Relaxed structures: Fm-3m LiBr(100) on Fm-3m NaBr(100)

5 cells of LiBr(100) on 4 of NaBr(100), with [031] along [011]; the film is strained by −3.2% and −3.2% in the plane and +2.5% along its normal. The learned potential PET-MAD placed the film on the substrate, for up to three pairs of terminations. DFT then relaxed up to 6 Å on each side of the interface, with the rest of the substrate held and the rest of the film rigid, and the same atoms of each slab alone.

The interface (63 Br, 35 Li and 28 Na atoms), relaxed in r2SCAN+rVV10:
126
Lattice="8.3299 0 0 0 8.3299 0 0 0 51.2" pbc="T T F"
Br 2.084 2.077 6.687
Br 6.249 2.077 6.687
Br 2.084 6.242 6.687
Br 6.249 6.242 6.687
Na 0.003 4.162 6.816
Na 4.168 4.162 6.816
Na 0.003 8.327 6.816
Na 4.168 8.327 6.816
Na 2.091 2.085 9.678
Na 6.256 2.085 9.678
Br 0 4.162 9.715
Br 4.165 4.162 9.715
Na 2.091 6.25 9.678
Na 6.256 6.25 9.678
Br 0 8.327 9.715
Br 4.165 8.327 9.715
Na 0 0 12.648
Na 4.165 0 12.648
Br 2.083 2.083 12.648
Br 6.247 2.083 12.648
Na 0 4.165 12.648
Na 4.165 4.165 12.648
Br 2.083 6.247 12.648
Br 6.247 6.247 12.648
Br 0 0 15.593
Br 4.165 0 15.593
Na 2.083 2.083 15.593
Na 6.247 2.083 15.593
Br 0 4.165 15.593
Br 4.165 4.165 15.593
Na 2.083 6.247 15.593
Na 6.247 6.247 15.593
Na 0 0 18.538
Na 4.165 0 18.538
Br 2.083 2.083 18.538
Br 6.247 2.083 18.538
Na 0 4.165 18.538
Na 4.165 4.165 18.538
Br 2.083 6.247 18.538
Br 6.247 6.247 18.538
Br 0.023 0.021 21.477
Br 4.16 0.017 21.476
Na 2.096 2.092 21.497
Na 6.257 2.092 21.479
Br 0.024 4.156 21.488
Br 4.16 4.158 21.488
Na 2.088 6.25 21.481
Na 6.257 6.248 21.466
Na 4.22 0.02 24.377
Br 6.279 2.09 24.394
Na 4.168 4.224 24.422
Na 8.312 4.159 24.422
Br 2.074 6.26 24.4
Br 6.25 6.256 24.355
Na 0.026 8.31 24.384
Br 2.135 2.096 24.65
Li 2.268 2.18 27.329
Br 8.12 3.097 27.706
Br 3.194 4.677 27.709
Br 4.761 1.307 27.779
Br 1.405 8.04 27.773
Li 0.659 5.56 28.039
Br 6.469 6.379 27.975
Li 7.25 0.567 28.075
Li 5.654 3.858 28.055
Li 3.954 7.16 28.082
Li 4.737 1.366 30.549
Li 1.454 8.083 30.547
Br 2.286 2.209 30.63
Li 8.167 3.047 30.601
Li 3.133 4.653 30.582
Br 0.654 5.542 30.649
Li 6.465 6.372 30.593
Br 7.279 0.567 30.664
Br 5.635 3.85 30.653
Br 3.936 7.185 30.665
Li 7.29 0.537 33.425
Br 4.792 1.37 33.425
Li 2.292 2.203 33.425
Br 8.123 3.036 33.425
Li 5.625 3.869 33.425
Br 3.126 4.702 33.425
Li 0.627 5.535 33.425
Br 6.457 6.368 33.425
Li 3.958 7.201 33.425
Br 1.46 8.034 33.425
Br 7.29 0.537 36.213
Li 4.792 1.37 36.213
Br 2.292 2.203 36.213
Li 8.123 3.036 36.213
Br 5.625 3.869 36.213
Li 3.126 4.702 36.213
Br 0.627 5.535 36.213
Li 6.457 6.368 36.213
Br 3.958 7.201 36.213
Li 1.46 8.034 36.213
Li 7.29 0.537 39.001
Br 4.792 1.37 39.001
Li 2.292 2.203 39.001
Br 8.123 3.036 39.001
Li 5.625 3.869 39.001
Br 3.126 4.702 39.001
Li 0.627 5.535 39.001
Br 6.457 6.368 39.001
Li 3.958 7.201 39.001
Br 1.46 8.034 39.001
Br 7.285 0.535 41.733
Br 2.287 2.201 41.733
Br 5.619 3.867 41.733
Br 0.621 5.533 41.733
Br 3.953 7.199 41.733
Li 4.79 1.372 41.852
Li 8.122 3.038 41.852
Li 3.124 4.704 41.852
Li 6.456 6.37 41.852
Li 1.458 8.036 41.852
Li 7.301 0.535 44.317
Li 2.303 2.201 44.317
Li 5.635 3.867 44.317
Li 0.637 5.533 44.317
Li 3.969 7.199 44.317
Br 4.801 1.366 44.577
Br 8.133 3.032 44.577
Br 3.135 4.698 44.577
Br 6.467 6.364 44.577
Br 1.469 8.03 44.577

The strained slab of Fm-3m LiBr(100) alone (35 Br and 35 Li atoms), relaxed in r2SCAN+rVV10:
70
Lattice="8.3299 0 0 0 8.3299 0 0 0 30.24" pbc="T T F"
Br 4.798 1.37 6.748
Br 8.129 3.036 6.748
Br 3.131 4.703 6.748
Br 6.464 6.368 6.746
Br 1.467 8.033 6.748
Li 7.297 0.544 7.015
Li 2.296 2.209 7.02
Li 5.633 3.868 7.017
Li 0.636 5.534 7.016
Li 3.962 7.199 7.016
Li 4.798 1.374 9.47
Li 8.129 3.04 9.494
Li 3.131 4.707 9.488
Li 6.462 6.372 9.464
Li 1.465 8.037 9.471
Br 7.293 0.539 9.6
Br 2.297 2.204 9.601
Br 5.63 3.871 9.6
Br 0.631 5.538 9.6
Br 3.963 7.202 9.599
Li 7.293 0.54 12.343
Br 4.794 1.373 12.343
Li 2.295 2.206 12.343
Br 8.126 3.039 12.343
Li 5.627 3.872 12.343
Br 3.128 4.705 12.343
Li 0.629 5.538 12.343
Br 6.46 6.371 12.343
Li 3.961 7.204 12.343
Br 1.462 8.037 12.343
Br 7.293 0.54 15.131
Li 4.794 1.373 15.131
Br 2.295 2.206 15.131
Li 8.126 3.039 15.131
Br 5.627 3.872 15.131
Li 3.128 4.705 15.131
Br 0.629 5.538 15.131
Li 6.46 6.371 15.131
Br 3.961 7.204 15.131
Li 1.462 8.037 15.131
Li 7.293 0.54 17.919
Br 4.794 1.373 17.919
Li 2.295 2.206 17.919
Br 8.126 3.039 17.919
Li 5.627 3.872 17.919
Br 3.128 4.705 17.919
Li 0.629 5.538 17.919
Br 6.46 6.371 17.919
Li 3.961 7.204 17.919
Br 1.462 8.037 17.919
Br 7.288 0.539 20.651
Br 2.29 2.205 20.651
Br 5.622 3.871 20.651
Br 0.624 5.537 20.651
Br 3.956 7.203 20.651
Li 4.792 1.375 20.77
Li 8.124 3.041 20.77
Li 3.126 4.707 20.77
Li 6.458 6.373 20.77
Li 1.46 8.039 20.77
Li 7.303 0.539 23.235
Li 2.305 2.205 23.235
Li 5.637 3.871 23.235
Li 0.639 5.537 23.235
Li 3.971 7.203 23.235
Br 4.804 1.369 23.494
Br 8.136 3.035 23.494
Br 3.138 4.701 23.494
Br 6.47 6.367 23.494
Br 1.472 8.033 23.494
